Relaxed structures from a DFT study of Ag at the (10-12)[1-210] symmetric tilt grain boundary in hcp Ru

They can include metastable forms and reference structures, such as a clean host or a free molecule. Learned potentials proposed many of the starting structures, and made any amorphous part.

A slab (1 Ag and 128 Ru atoms), relaxed in r2SCAN with the first 24 atoms held:
129
Lattice="5.4082 6.3328 0 -5.4082 6.3328 0 0 0 37.48" pbc="T T F"
Ru -1.355 2.979 18.369
Ru 1.349 2.979 18.369
Ru -1.355 9.312 18.369
Ru 1.349 9.312 18.369
Ru -4.059 5.704 19.002
Ru -1.355 5.704 19.002
Ru 1.349 5.704 19.002
Ru 4.053 5.704 19.002
Ru -0.003 1.263 20.306
Ru -2.707 3.853 20.322
Ru -0.003 3.853 20.322
Ru 2.701 3.853 20.322
Ru -2.707 7.596 20.306
Ru -0.003 7.596 20.306
Ru 2.701 7.596 20.306
Ru -0.003 10.186 20.322
Ru -4.059 5.711 21.623
Ru -1.355 5.711 21.623
Ru 1.349 5.712 21.623
Ru 4.053 5.711 21.623
Ru -1.355 2.977 22.276
Ru 1.349 2.977 22.276
Ru -1.355 9.31 22.276
Ru 1.349 9.31 22.276
Ag 1.349 4.099 5.68
Ru -4.063 6.796 6.482
Ru -1.351 6.789 6.48
Ru 1.345 6.817 6.484
Ru 4.042 6.788 6.479
Ru -0.006 8.788 7.445
Ru 2.701 8.788 7.445
Ru -0.015 2.429 7.451
Ru -2.699 8.763 7.452
Ru -2.716 5.093 7.91
Ru -0.021 5.101 7.91
Ru 2.714 5.1 7.91
Ru 0 11.425 7.91
Ru -4.062 7.077 8.944
Ru 1.346 7.084 8.946
Ru 4.049 7.072 8.95
Ru -1.356 7.072 8.95
Ru -1.356 3.34 9.519
Ru 1.347 3.337 9.525
Ru -1.358 9.672 9.519
Ru 1.347 9.675 9.516
Ru -2.71 5.337 10.547
Ru -0.005 11.67 10.548
Ru -0.006 5.332 10.553
Ru 2.7 5.332 10.552
Ru -0.005 1.603 11.071
Ru -2.71 7.935 11.071
Ru -0.004 7.932 11.073
Ru 2.698 7.932 11.072
Ru -1.359 3.619 12.14
Ru 1.347 3.619 12.14
Ru -1.356 9.951 12.14
Ru 1.347 9.952 12.14
Ru -4.061 6.2 12.648
Ru -1.357 6.201 12.646
Ru 1.347 6.202 12.647
Ru 4.05 6.201 12.646
Ru -0.005 1.877 13.7
Ru -2.708 8.209 13.7
Ru -0.004 8.21 13.701
Ru 2.699 8.21 13.701
Ru -2.709 4.472 14.236
Ru -0.005 4.471 14.236
Ru 2.699 4.471 14.235
Ru -0.004 10.804 14.236
Ru -4.061 6.486 15.286
Ru -1.357 6.486 15.286
Ru 1.348 6.486 15.287
Ru 4.052 6.486 15.286
Ru -1.356 2.741 15.786
Ru 1.348 2.742 15.787
Ru -1.357 9.074 15.786
Ru 1.348 9.075 15.787
Ru -2.707 4.731 16.862
Ru -0.003 4.731 16.863
Ru 2.701 4.732 16.862
Ru -0.003 11.064 16.862
Ru -0.004 0.982 17.398
Ru -2.708 7.315 17.398
Ru -0.003 7.315 17.398
Ru 2.7 7.315 17.398
Ru -0.003 0.98 23.232
Ru -2.707 7.313 23.232
Ru -0.003 7.313 23.232
Ru 2.701 7.313 23.232
Ru -2.707 4.73 23.767
Ru -0.003 4.73 23.767
Ru 2.702 4.73 23.766
Ru -0.003 11.063 23.767
Ru -1.355 2.743 24.86
Ru 1.349 2.743 24.86
Ru -1.355 9.075 24.86
Ru 1.349 9.075 24.86
Ru -4.059 6.49 25.331
Ru -1.355 6.491 25.331
Ru 1.349 6.49 25.331
Ru 4.053 6.49 25.331
Ru -2.707 4.472 26.396
Ru -0.003 4.472 26.396
Ru 2.701 4.472 26.396
Ru -0.003 10.805 26.396
Ru -0.003 1.861 26.943
Ru -2.707 8.194 26.943
Ru -0.003 8.194 26.943
Ru 2.701 8.194 26.943
Ru -4.058 6.204 27.968
Ru -1.354 6.204 27.968
Ru 1.35 6.204 27.968
Ru 4.054 6.204 27.968
Ru -1.356 3.608 28.525
Ru 1.348 3.608 28.525
Ru -1.356 9.941 28.525
Ru 1.348 9.941 28.525
Ru -0.003 1.622 29.576
Ru -2.707 7.955 29.576
Ru -0.003 7.955 29.576
Ru 2.701 7.955 29.576
Ru -2.706 5.313 30.031
Ru -0.002 5.313 30.031
Ru 2.702 5.313 30.031
Ru -0.002 11.646 30.031
Ru -1.355 3.325 30.985
Ru 1.349 3.325 30.985
Ru -1.355 9.658 30.985
Ru 1.349 9.658 30.985

A slab (1 Ag and 127 Ru atoms), relaxed in r2SCAN with the first 24 atoms held:
128
Lattice="5.4082 6.3328 0 -5.4082 6.3328 0 0 0 37.48" pbc="T T F"
Ru -1.355 2.979 18.369
Ru 1.349 2.979 18.369
Ru -1.355 9.312 18.369
Ru 1.349 9.312 18.369
Ru -4.059 5.704 19.002
Ru -1.355 5.704 19.002
Ru 1.349 5.704 19.002
Ru 4.053 5.704 19.002
Ru -0.003 1.263 20.306
Ru -2.707 3.853 20.322
Ru -0.003 3.853 20.322
Ru 2.701 3.853 20.322
Ru -2.707 7.596 20.306
Ru -0.003 7.596 20.306
Ru 2.701 7.596 20.306
Ru -0.003 10.186 20.322
Ru -4.059 5.711 21.623
Ru -1.355 5.711 21.623
Ru 1.349 5.712 21.623
Ru 4.053 5.711 21.623
Ru -1.355 2.977 22.276
Ru 1.349 2.977 22.276
Ru -1.355 9.31 22.276
Ru 1.349 9.31 22.276
Ru -4.05 6.775 6.493
Ru -1.346 6.775 6.493
Ru 1.358 6.775 6.493
Ru 4.062 6.775 6.493
Ru 0.008 2.429 7.448
Ru -2.696 8.762 7.448
Ru 0.008 8.762 7.448
Ru 2.712 8.762 7.448
Ru -2.697 5.076 7.917
Ru 0.007 5.076 7.917
Ru 2.711 5.076 7.917
Ru 0.007 11.409 7.917
Ru -4.05 7.062 8.953
Ru -1.346 7.062 8.953
Ru 1.358 7.062 8.953
Ru 4.062 7.062 8.953
Ru -1.345 3.326 9.517
Ru 1.359 3.326 9.517
Ru -1.345 9.659 9.517
Ru 1.359 9.659 9.517
Ru -2.699 5.321 10.548
Ru 0.005 5.321 10.548
Ru 2.71 5.321 10.548
Ru 0.006 11.653 10.547
Ru 0.005 1.59 11.077
Ru -2.699 7.923 11.077
Ru 0.005 7.923 11.077
Ru 2.709 7.923 11.077
Ru -1.348 3.607 12.142
Ru 1.356 3.607 12.142
Ru -1.348 9.94 12.142
Ru 1.356 9.94 12.142
Ru -4.052 6.19 12.646
Ru -1.348 6.19 12.647
Ru 1.356 6.19 12.646
Ru 4.06 6.19 12.646
Ru 0.002 1.867 13.701
Ru -2.702 8.2 13.701
Ru 0.002 8.2 13.701
Ru 2.706 8.2 13.701
Ru -2.702 4.463 14.236
Ru 0.002 4.463 14.236
Ru 2.706 4.463 14.236
Ru 0.002 10.796 14.236
Ru -4.056 6.479 15.286
Ru -1.351 6.479 15.287
Ru 1.353 6.479 15.286
Ru 4.057 6.479 15.287
Ru -1.352 2.736 15.787
Ru 1.353 2.736 15.787
Ru -1.351 9.069 15.787
Ru 1.353 9.069 15.787
Ru -2.704 4.727 16.863
Ru 0 4.727 16.863
Ru 2.704 4.728 16.863
Ru 0 11.061 16.863
Ru -0.001 0.98 17.398
Ru -2.706 7.312 17.398
Ru -0.001 7.312 17.398
Ru 2.702 7.312 17.398
Ru -0.004 0.983 23.228
Ru -2.708 7.315 23.233
Ru -0.003 7.315 23.233
Ru 2.703 7.316 23.228
Ru -2.706 4.736 23.76
Ru -0.002 4.736 23.76
Ru 2.701 4.733 23.762
Ru -0.001 11.066 23.762
Ru -1.354 2.743 24.859
Ru 1.349 2.744 24.858
Ru -1.354 9.075 24.861
Ru 1.351 9.078 24.858
Ru -4.059 6.483 25.34
Ru -1.354 6.485 25.327
Ru 1.352 6.483 25.339
Ru 4.054 6.494 25.34
Ru -2.711 4.468 26.388
Ru 0.003 4.468 26.388
Ru 2.71 4.469 26.398
Ru -0.011 10.801 26.398
Ru -0.006 1.862 26.933
Ru -2.705 8.203 26.945
Ru -0.001 8.203 26.945
Ru 2.708 8.195 26.934
Ru -4.041 6.223 27.981
Ru -1.353 6.218 27.961
Ru 1.336 6.222 27.979
Ru 4.055 6.195 27.981
Ru -1.354 3.607 28.511
Ru 1.359 3.625 28.514
Ru -1.353 9.982 28.54
Ru 1.341 9.957 28.514
Ru -2.727 7.917 29.54
Ru 0.019 7.916 29.542
Ru -0.007 1.625 29.563
Ru 2.707 7.957 29.563
Ru -2.681 5.312 30.025
Ru -0.021 5.311 30.023
Ru 2.681 5.348 30.014
Ru 0.023 11.681 30.015
Ru -1.353 3.328 30.966
Ru 1.291 3.336 30.977
Ru 1.412 9.669 30.977
Ag -1.353 9.591 31.35

A slab (1 Ag and 127 Ru atoms), relaxed in r2SCAN with the first 24 atoms held:
128
Lattice="5.4082 6.3328 0 -5.4082 6.3328 0 0 0 37.48" pbc="T T F"
Ru -1.355 2.979 18.369
Ru 1.349 2.979 18.369
Ru -1.355 9.312 18.369
Ru 1.349 9.312 18.369
Ru -4.059 5.704 19.002
Ru -1.355 5.704 19.002
Ru 1.349 5.704 19.002
Ru 4.053 5.704 19.002
Ru -0.003 1.263 20.306
Ru -2.707 3.853 20.322
Ru -0.003 3.853 20.322
Ru 2.701 3.853 20.322
Ru -2.707 7.596 20.306
Ru -0.003 7.596 20.306
Ru 2.701 7.596 20.306
Ru -0.003 10.186 20.322
Ru -4.059 5.711 21.623
Ru -1.355 5.711 21.623
Ru 1.349 5.712 21.623
Ru 4.053 5.711 21.623
Ru -1.355 2.977 22.276
Ru 1.349 2.977 22.276
Ru -1.355 9.31 22.276
Ru 1.349 9.31 22.276
Ru -4.086 6.771 6.487
Ru -1.331 6.771 6.487
Ru 1.277 6.897 6.455
Ru 4.124 6.898 6.455
Ru 0.012 2.465 7.45
Ru -2.705 8.666 7.416
Ru -0.012 8.798 7.45
Ru 2.703 8.793 7.456
Ag 2.701 4.941 7.659
Ru -2.706 5.084 7.925
Ru -0.028 5.082 7.9
Ru 0.024 11.415 7.899
Ru -4.063 7.062 8.954
Ru -1.35 7.062 8.955
Ru 1.354 7.085 8.962
Ru 4.049 7.083 8.962
Ru -1.349 3.336 9.519
Ru 1.352 3.32 9.531
Ru -1.357 9.653 9.53
Ru 1.345 9.668 9.52
Ru -2.707 5.325 10.541
Ru 0.01 5.334 10.542
Ru -0.014 11.667 10.542
Ru 2.702 5.364 10.574
Ru 0.009 1.607 11.063
Ru -2.706 7.933 11.082
Ru -0.014 7.94 11.064
Ru 2.702 7.923 11.064
Ru -1.355 3.616 12.143
Ru 1.347 3.618 12.147
Ru 1.35 9.949 12.143
Ru -1.352 9.95 12.147
Ru -4.059 6.196 12.647
Ru -1.354 6.196 12.647
Ru 1.351 6.2 12.652
Ru 4.052 6.199 12.652
Ru -0.005 1.868 13.69
Ru -2.707 8.204 13.7
Ru 0 8.201 13.691
Ru 2.701 8.208 13.696
Ru -2.707 4.464 14.23
Ru -0.004 4.469 14.237
Ru 2.701 4.466 14.236
Ru -0.001 10.802 14.237
Ru -4.061 6.487 15.289
Ru -1.353 6.487 15.289
Ru 1.348 6.484 15.288
Ru 4.055 6.484 15.288
Ru -1.356 2.743 15.789
Ru 1.348 2.74 15.786
Ru -1.354 9.073 15.786
Ru 1.35 9.076 15.789
Ru -2.706 4.733 16.865
Ru -0.002 4.731 16.863
Ru 2.702 4.728 16.861
Ru -0.002 11.064 16.863
Ru -0.004 0.981 17.398
Ru -2.707 7.31 17.39
Ru -0.003 7.313 17.398
Ru 2.701 7.314 17.398
Ru -0.003 0.98 23.232
Ru -2.707 7.313 23.231
Ru -0.003 7.313 23.232
Ru 2.701 7.313 23.231
Ru -2.706 4.731 23.766
Ru -0.002 4.731 23.766
Ru 2.702 4.731 23.766
Ru -0.002 11.063 23.766
Ru -1.354 2.743 24.86
Ru 1.35 2.743 24.86
Ru -1.355 9.076 24.86
Ru 1.35 9.075 24.86
Ru -4.058 6.491 25.33
Ru -1.354 6.491 25.33
Ru 1.35 6.491 25.33
Ru 4.054 6.49 25.33
Ru -2.706 4.472 26.396
Ru -0.002 4.472 26.396
Ru 2.702 4.472 26.396
Ru -0.002 10.805 26.396
Ru -0.002 1.861 26.942
Ru -2.706 8.194 26.942
Ru -0.002 8.194 26.942
Ru 2.702 8.194 26.942
Ru -4.057 6.205 27.968
Ru -1.353 6.205 27.968
Ru 1.351 6.205 27.968
Ru 4.055 6.205 27.968
Ru -1.355 3.608 28.525
Ru 1.35 3.608 28.525
Ru -1.355 9.941 28.525
Ru 1.35 9.941 28.525
Ru -0.002 1.622 29.576
Ru -2.706 7.955 29.576
Ru -0.002 7.955 29.576
Ru 2.702 7.955 29.576
Ru -2.705 5.313 30.031
Ru -0.001 5.313 30.031
Ru 2.703 5.313 30.031
Ru -0.001 11.646 30.031
Ru -1.354 3.325 30.985
Ru 1.35 3.325 30.985
Ru -1.354 9.658 30.985
Ru 1.35 9.658 30.985

A slab (128 Ru atoms), relaxed in r2SCAN with the first 24 atoms held:
128
Lattice="5.4082 6.3328 0 -5.4082 6.3328 0 0 0 37.48" pbc="T T F"
Ru -1.355 2.979 18.369
Ru 1.349 2.979 18.369
Ru -1.355 9.312 18.369
Ru 1.349 9.312 18.369
Ru -4.059 5.704 19.002
Ru -1.355 5.704 19.002
Ru 1.349 5.704 19.002
Ru 4.053 5.704 19.002
Ru -0.003 1.263 20.306
Ru -2.707 3.853 20.322
Ru -0.003 3.853 20.322
Ru 2.701 3.853 20.322
Ru -2.707 7.596 20.306
Ru -0.003 7.596 20.306
Ru 2.701 7.596 20.306
Ru -0.003 10.186 20.322
Ru -4.059 5.711 21.623
Ru -1.355 5.711 21.623
Ru 1.349 5.712 21.623
Ru 4.053 5.711 21.623
Ru -1.355 2.977 22.276
Ru 1.349 2.977 22.276
Ru -1.355 9.31 22.276
Ru 1.349 9.31 22.276
Ru -4.058 6.784 6.493
Ru -1.353 6.784 6.493
Ru 1.35 6.784 6.493
Ru 4.054 6.784 6.493
Ru 0.001 2.438 7.448
Ru -2.704 8.77 7.448
Ru 0 8.771 7.448
Ru 2.704 8.771 7.448
Ru -2.705 5.085 7.916
Ru -0.001 5.085 7.917
Ru 2.704 5.085 7.916
Ru 0 11.417 7.916
Ru -4.057 7.071 8.952
Ru -1.353 7.071 8.952
Ru 1.351 7.07 8.952
Ru 4.055 7.071 8.952
Ru -1.352 3.334 9.516
Ru 1.352 3.334 9.516
Ru -1.352 9.667 9.516
Ru 1.352 9.667 9.517
Ru -2.705 5.329 10.547
Ru -0.001 5.329 10.547
Ru 2.703 5.329 10.547
Ru -0.001 11.661 10.547
Ru -0.001 1.597 11.076
Ru -2.705 7.93 11.076
Ru -0.001 7.93 11.076
Ru 2.703 7.93 11.076
Ru -1.353 3.614 12.142
Ru 1.351 3.614 12.142
Ru -1.353 9.947 12.142
Ru 1.351 9.947 12.142
Ru -4.058 6.196 12.646
Ru -1.353 6.196 12.646
Ru 1.351 6.196 12.646
Ru 4.055 6.196 12.646
Ru -0.002 1.873 13.701
Ru -2.706 8.205 13.701
Ru -0.002 8.205 13.701
Ru 2.702 8.205 13.701
Ru -2.706 4.468 14.236
Ru -0.002 4.468 14.236
Ru 2.702 4.468 14.236
Ru -0.002 10.8 14.236
Ru -4.059 6.483 15.286
Ru -1.354 6.483 15.286
Ru 1.35 6.483 15.286
Ru 4.054 6.483 15.286
Ru -1.354 2.739 15.787
Ru 1.35 2.739 15.787
Ru -1.354 9.072 15.787
Ru 1.35 9.072 15.787
Ru -2.706 4.73 16.863
Ru -0.002 4.73 16.863
Ru 2.702 4.73 16.863
Ru -0.002 11.062 16.863
Ru -0.003 0.981 17.398
Ru -2.707 7.313 17.398
Ru -0.003 7.313 17.399
Ru 2.701 7.313 17.399
Ru -0.003 0.98 23.232
Ru -2.707 7.313 23.232
Ru -0.003 7.313 23.232
Ru 2.701 7.313 23.232
Ru -2.706 4.73 23.766
Ru -0.002 4.73 23.766
Ru 2.702 4.73 23.766
Ru -0.002 11.063 23.766
Ru -1.354 2.743 24.86
Ru 1.35 2.743 24.86
Ru -1.354 9.075 24.86
Ru 1.35 9.075 24.86
Ru -4.058 6.49 25.33
Ru -1.354 6.49 25.33
Ru 1.35 6.49 25.33
Ru 4.054 6.49 25.33
Ru -2.706 4.472 26.396
Ru -0.002 4.472 26.396
Ru 2.702 4.472 26.396
Ru -0.002 10.805 26.396
Ru -0.002 1.861 26.942
Ru -2.706 8.194 26.942
Ru -0.002 8.194 26.942
Ru 2.702 8.194 26.942
Ru -4.057 6.204 27.968
Ru -1.353 6.204 27.968
Ru 1.351 6.204 27.968
Ru 4.055 6.204 27.968
Ru -1.355 3.608 28.525
Ru 1.349 3.608 28.525
Ru -1.354 9.941 28.525
Ru 1.35 9.941 28.525
Ru -0.002 1.622 29.576
Ru -2.706 7.955 29.576
Ru -0.002 7.955 29.576
Ru 2.702 7.955 29.576
Ru -2.705 5.313 30.031
Ru -0.001 5.313 30.031
Ru 2.703 5.313 30.031
Ru -0.001 11.645 30.031
Ru -1.354 3.325 30.985
Ru 1.35 3.325 30.985
Ru -1.354 9.658 30.985
Ru 1.35 9.658 30.985
